Relaxed crystal structures

Ni34Mn3O40 (I4/mmm), relaxed in r2SCAN+U:
{"group": "I4/mmm", "cell": {"a": 5.905, "c": 41.69}, "sites": [["Ni", "4c", 0, 0.5, 0], ["Ni", "4e", 0, 0, 0.2003], ["Ni", "4e", 0, 0, 0.3002], ["Ni", "8f", 0.25, 0.25, 0.25], ["Ni", "8g", 0, 0.5, 0.0998], ["Ni", "8g", 0, 0.5, 0.1997], ["Ni", "16m", 0.2436, 0.2436, 0.1493], ["Ni", "16m", 0.2498, 0.2498, 0.0499], ["Mn", "2a", 0, 0, 0], ["Mn", "4e", 0, 0, 0.4], ["O", "4d", 0, 0.5, 0.25], ["O", "4e", 0, 0, 0.0457], ["O", "4e", 0, 0, 0.1524], ["O", "4e", 0, 0, 0.2502], ["O", "4e", 0, 0, 0.3529], ["O", "4e", 0, 0, 0.4454], ["O", "8g", 0, 0.5, 0.0498], ["O", "8g", 0, 0.5, 0.1494], ["O", "8h", 0.2284, 0.2284, 0], ["O", "16m", 0.2279, 0.2279, 0.4004], ["O", "16m", 0.248, 0.248, 0.3003]]}

Ni34Re3O40 (I4/mmm), relaxed in r2SCAN+U:
{"group": "I4/mmm", "cell": {"a": 5.946, "c": 42.012}, "sites": [["Ni", "4c", 0, 0.5, 0], ["Ni", "4e", 0, 0, 0.2011], ["Ni", "4e", 0, 0, 0.2996], ["Ni", "8f", 0.25, 0.25, 0.25], ["Ni", "8g", 0, 0.5, 0.1004], ["Ni", "8g", 0, 0.5, 0.2002], ["Ni", "16m", 0.2409, 0.2409, 0.1504], ["Ni", "16m", 0.2499, 0.2499, 0.0504], ["Re", "2a", 0, 0, 0], ["Re", "4e", 0, 0, 0.3987], ["O", "4d", 0, 0.5, 0.25], ["O", "4e", 0, 0, 0.048], ["O", "4e", 0, 0, 0.1537], ["O", "4e", 0, 0, 0.2503], ["O", "4e", 0, 0, 0.3496], ["O", "4e", 0, 0, 0.4464], ["O", "8g", 0, 0.5, 0.0502], ["O", "8g", 0, 0.5, 0.15], ["O", "8h", 0.2402, 0.2402, 0], ["O", "16m", 0.2399, 0.2399, 0.3996], ["O", "16m", 0.2485, 0.2485, 0.2997]]}

Mn3Pt34O40 (I4/mmm), relaxed in r2SCAN+U:
{"group": "I4/mmm", "cell": {"a": 6.037, "c": 54.09}, "sites": [["Pt", "4c", 0, 0.5, 0], ["Pt", "4e", 0, 0, 0.2215], ["Pt", "4e", 0, 0, 0.3117], ["Pt", "8f", 0.25, 0.25, 0.25], ["Pt", "8g", 0, 0.5, 0.1006], ["Pt", "8g", 0, 0.5, 0.1931], ["Pt", "16m", 0.2451, 0.2451, 0.1467], ["Pt", "16m", 0.2483, 0.2483, 0.0533], ["Mn", "2a", 0, 0, 0], ["Mn", "4e", 0, 0, 0.4008], ["O", "4d", 0, 0.5, 0.25], ["O", "4e", 0, 0, 0.0454], ["O", "4e", 0, 0, 0.1491], ["O", "4e", 0, 0, 0.2757], ["O", "4e", 0, 0, 0.3523], ["O", "4e", 0, 0, 0.4392], ["O", "8g", 0, 0.5, 0.0613], ["O", "8g", 0, 0.5, 0.1388], ["O", "8h", 0.2208, 0.2208, 0], ["O", "16m", 0.2438, 0.2438, 0.3908], ["O", "16m", 0.237, 0.237, 0.314]]}

Ni34Tc3O40 (I4/mmm), relaxed in r2SCAN+U:
{"group": "I4/mmm", "cell": {"a": 5.938, "c": 41.954}, "sites": [["Ni", "4c", 0, 0.5, 0], ["Ni", "4e", 0, 0, 0.201], ["Ni", "4e", 0, 0, 0.2997], ["Ni", "8f", 0.25, 0.25, 0.25], ["Ni", "8g", 0, 0.5, 0.1003], ["Ni", "8g", 0, 0.5, 0.2001], ["Ni", "16m", 0.2414, 0.2414, 0.1502], ["Ni", "16m", 0.2498, 0.2498, 0.0503], ["Tc", "2a", 0, 0, 0], ["Tc", "4e", 0, 0, 0.3989], ["O", "4d", 0, 0.5, 0.25], ["O", "4e", 0, 0, 0.0479], ["O", "4e", 0, 0, 0.1535], ["O", "4e", 0, 0, 0.2503], ["O", "4e", 0, 0, 0.35], ["O", "4e", 0, 0, 0.4465], ["O", "8g", 0, 0.5, 0.0501], ["O", "8g", 0, 0.5, 0.1499], ["O", "8h", 0.2393, 0.2393, 0], ["O", "16m", 0.2389, 0.2389, 0.3998], ["O", "16m", 0.2485, 0.2485, 0.2998]]}

Ni34Zr3O40 (I4/mmm), relaxed in r2SCAN+U:
{"group": "I4/mmm", "cell": {"a": 5.96, "c": 42.132}, "sites": [["Ni", "4c", 0, 0.5, 0], ["Ni", "4e", 0, 0, 0.2015], ["Ni", "4e", 0, 0, 0.2994], ["Ni", "8f", 0.25, 0.25, 0.25], ["Ni", "8g", 0, 0.5, 0.1005], ["Ni", "8g", 0, 0.5, 0.2004], ["Ni", "16m", 0.2397, 0.2397, 0.1507], ["Ni", "16m", 0.2503, 0.2503, 0.0504], ["Zr", "2a", 0, 0, 0], ["Zr", "4e", 0, 0, 0.398], ["O", "4d", 0, 0.5, 0.25], ["O", "4e", 0, 0, 0.0492], ["O", "4e", 0, 0, 0.1543], ["O", "4e", 0, 0, 0.2504], ["O", "4e", 0, 0, 0.3481], ["O", "4e", 0, 0, 0.4473], ["O", "8g", 0, 0.5, 0.0503], ["O", "8g", 0, 0.5, 0.1502], ["O", "8h", 0.246, 0.246, 0], ["O", "16m", 0.2456, 0.2456, 0.3993], ["O", "16m", 0.2491, 0.2491, 0.2996]]}

Ni34Ti3O40 (I4/mmm), relaxed in r2SCAN+U:
{"group": "I4/mmm", "cell": {"a": 5.923, "c": 41.813}, "sites": [["Ni", "4c", 0, 0.5, 0], ["Ni", "4e", 0, 0, 0.2008], ["Ni", "4e", 0, 0, 0.3002], ["Ni", "8f", 0.25, 0.25, 0.25], ["Ni", "8g", 0, 0.5, 0.1], ["Ni", "8g", 0, 0.5, 0.1999], ["Ni", "16m", 0.2421, 0.2421, 0.1498], ["Ni", "16m", 0.25, 0.25, 0.0501], ["Ti", "2a", 0, 0, 0], ["Ti", "4e", 0, 0, 0.3994], ["O", "4d", 0, 0.5, 0.25], ["O", "4e", 0, 0, 0.0468], ["O", "4e", 0, 0, 0.1531], ["O", "4e", 0, 0, 0.2504], ["O", "4e", 0, 0, 0.3512], ["O", "4e", 0, 0, 0.446], ["O", "8g", 0, 0.5, 0.05], ["O", "8g", 0, 0.5, 0.1496], ["O", "8h", 0.234, 0.234, 0], ["O", "16m", 0.2333, 0.2333, 0.4], ["O", "16m", 0.2484, 0.2484, 0.3001]]}
